Relaxed structures from a DFT study of these cases:
- Ru in place of one Al atom in the top plane of the Al-terminated θ-CuAl2(001) surface
- Ru in place of one Al atom 2.3 Å below the Al-terminated θ-CuAl2(001) surface
- Ru in place of one Al atom 4.7 Å below the Al-terminated θ-CuAl2(001) surface

They can include metastable forms, forms that only their symmetry keeps from distorting, and reference structures, such as a clean host or a free molecule. Many lattices were held, and may come from another functional. Learned potentials proposed many of the starting structures, and made any amorphous part.

A slab (47 Al, 20 Cu and 1 Ru atoms), relaxed in rev-vdW-DF2 with the first 24 atoms held:
68
Lattice="8.5418 0 0 0 8.5418 0 0 0 25.7" pbc="T T F"
Al 2.135 0.783 5.5
Al 5.054 2.135 5.5
Al 7.758 2.135 5.5
Al 2.135 3.488 5.5
Al 6.406 5.054 5.5
Al 0.783 6.406 5.5
Al 3.488 6.406 5.5
Al 6.406 7.758 5.5
Cu 0 0 6.717
Cu 4.271 0 6.717
Cu 0 4.271 6.717
Cu 4.271 4.271 6.717
Al 6.406 0.783 7.934
Al 0.783 2.135 7.934
Al 3.488 2.135 7.934
Al 6.406 3.488 7.934
Al 2.135 5.054 7.934
Al 5.054 6.406 7.934
Al 7.758 6.406 7.934
Al 2.135 7.758 7.934
Cu 0 0 9.15
Cu 4.271 0 9.15
Cu 0 4.271 9.15
Cu 4.271 4.271 9.15
Al 7.755 2.135 10.339
Al 0.782 6.406 10.346
Al 2.143 0.78 10.356
Al 5.042 2.135 10.357
Al 2.143 3.49 10.356
Al 6.407 5.038 10.354
Al 3.511 6.406 10.384
Al 6.408 7.773 10.354
Cu 0.009 4.276 11.55
Cu 4.288 0.005 11.575
Cu 4.288 4.265 11.575
Cu 0.009 8.537 11.55
Al 0.806 2.136 12.739
Al 2.178 5.058 12.738
Al 2.177 7.753 12.738
Al 6.419 0.797 12.777
Al 3.546 2.135 12.801
Al 6.419 3.477 12.775
Al 5.022 6.407 12.833
Al 7.735 6.406 12.758
Cu 0.048 4.283 13.949
Cu 0.048 8.529 13.948
Cu 4.302 0.01 14.031
Cu 4.303 4.261 14.029
Al 1.026 6.405 15.048
Al 2.184 0.792 15.072
Al 7.774 2.135 15.125
Al 2.187 3.481 15.069
Al 6.451 5.022 15.087
Al 6.448 7.789 15.089
Al 5.065 2.135 15.279
Al 3.859 6.407 15.477
Cu 0.076 0.011 16.385
Cu 0.084 4.25 16.386
Cu 4.278 0.133 16.625
Cu 4.282 4.14 16.622
Ru 5.931 6.404 17.077
Al 2.819 2.141 17.426
Al 2.182 5.074 17.466
Al 2.177 7.742 17.464
Al 8.29 6.402 17.684
Al 6.512 0.273 17.765
Al 0.057 2.127 17.8
Al 6.516 3.985 17.756

A slab (47 Al, 20 Cu and 1 Ru atoms), relaxed in rev-vdW-DF2 with the first 24 atoms held:
68
Lattice="8.5418 0 0 0 8.5418 0 0 0 25.7" pbc="T T F"
Al 2.135 0.783 5.5
Al 5.054 2.135 5.5
Al 7.758 2.135 5.5
Al 2.135 3.488 5.5
Al 6.406 5.054 5.5
Al 0.783 6.406 5.5
Al 3.488 6.406 5.5
Al 6.406 7.758 5.5
Cu 0 0 6.717
Cu 4.271 0 6.717
Cu 0 4.271 6.717
Cu 4.271 4.271 6.717
Al 6.406 0.783 7.934
Al 0.783 2.135 7.934
Al 3.488 2.135 7.934
Al 6.406 3.488 7.934
Al 2.135 5.054 7.934
Al 5.054 6.406 7.934
Al 7.758 6.406 7.934
Al 2.135 7.758 7.934
Cu 0 0 9.15
Cu 4.271 0 9.15
Cu 0 4.271 9.15
Cu 4.271 4.271 9.15
Al 7.763 2.135 10.342
Al 2.152 0.774 10.381
Al 5.039 2.135 10.381
Al 2.153 3.495 10.38
Al 6.417 5.047 10.368
Al 0.763 6.406 10.358
Al 3.479 6.406 10.384
Al 6.417 7.764 10.366
Cu 0.018 0.007 11.537
Cu 0.019 4.263 11.537
Cu 4.285 4.297 11.573
Cu 4.286 8.514 11.574
Al 6.449 0.781 12.73
Al 0.847 2.136 12.707
Al 6.449 3.489 12.729
Al 3.55 2.134 12.792
Al 2.147 5.065 12.807
Al 5.185 6.404 12.77
Al 2.145 7.749 12.804
Al 7.946 6.406 12.9
Cu 0.04 0.093 13.937
Cu 0.045 4.183 13.937
Cu 4.375 0.014 13.989
Cu 4.371 4.254 13.988
Ru 1.155 6.415 14.931
Al 7.794 2.138 15.123
Al 2.205 3.568 15.148
Al 6.515 5.053 15.108
Al 6.517 7.753 15.112
Al 2.204 0.684 15.15
Al 5.107 2.135 15.19
Al 3.594 6.404 15.174
Cu 0.089 0.058 16.376
Cu 0.094 4.215 16.372
Cu 4.357 4.276 16.505
Cu 4.365 8.524 16.506
Al 8.037 6.406 17.163
Al 6.52 0.822 17.422
Al 0.865 2.136 17.439
Al 6.521 3.464 17.427
Al 2.153 5.12 17.408
Al 5.376 6.398 17.381
Al 2.154 7.703 17.421
Al 3.483 2.126 17.469

A slab (47 Al, 20 Cu and 1 Ru atoms), relaxed in rev-vdW-DF2 with the first 24 atoms held:
68
Lattice="8.5418 0 0 0 8.5418 0 0 0 25.7" pbc="T T F"
Al 2.135 0.783 5.5
Al 5.054 2.135 5.5
Al 7.758 2.135 5.5
Al 2.135 3.488 5.5
Al 6.406 5.054 5.5
Al 0.783 6.406 5.5
Al 3.488 6.406 5.5
Al 6.406 7.758 5.5
Cu 0 0 6.717
Cu 4.271 0 6.717
Cu 0 4.271 6.717
Cu 4.271 4.271 6.717
Al 6.406 0.783 7.934
Al 0.783 2.135 7.934
Al 3.488 2.135 7.934
Al 6.406 3.488 7.934
Al 2.135 5.054 7.934
Al 5.054 6.406 7.934
Al 7.758 6.406 7.934
Al 2.135 7.758 7.934
Cu 0 0 9.15
Cu 4.271 0 9.15
Cu 0 4.271 9.15
Cu 4.271 4.271 9.15
Al 2.095 0.782 10.347
Al 7.71 2.135 10.323
Al 2.095 3.489 10.347
Al 3.354 6.407 10.343
Al 5.004 2.136 10.372
Al 6.416 5.067 10.399
Al 6.416 7.747 10.401
Al 0.577 6.406 10.542
Cu 4.189 0.006 11.535
Cu 8.502 0.083 11.548
Cu 8.502 4.188 11.547
Cu 4.189 4.266 11.535
Al 6.358 0.701 12.746
Al 0.743 2.136 12.746
Al 3.435 2.136 12.722
Al 6.357 3.571 12.746
Al 2.034 5.052 12.727
Al 4.951 6.407 12.725
Ru 7.401 6.406 12.662
Al 2.035 7.763 12.73
Cu 4.182 0.004 13.951
Cu 8.484 0.058 13.959
Cu 8.484 4.213 13.958
Cu 4.181 4.269 13.95
Al 0.581 6.406 14.95
Al 2.066 0.796 15.124
Al 4.975 2.136 15.105
Al 7.652 2.136 15.131
Al 2.065 3.48 15.123
Al 6.38 5.094 15.059
Al 3.329 6.406 15.089
Al 6.381 7.719 15.059
Cu 8.453 0.036 16.439
Cu 8.453 4.237 16.437
Cu 4.189 4.313 16.399
Cu 4.187 8.501 16.399
Al 6.294 0.812 17.392
Al 0.839 2.138 17.393
Al 3.478 2.136 17.428
Al 6.295 3.457 17.391
Al 2.027 5.103 17.378
Al 5.101 6.408 17.358
Al 7.724 6.407 17.407
Al 2.027 7.705 17.372
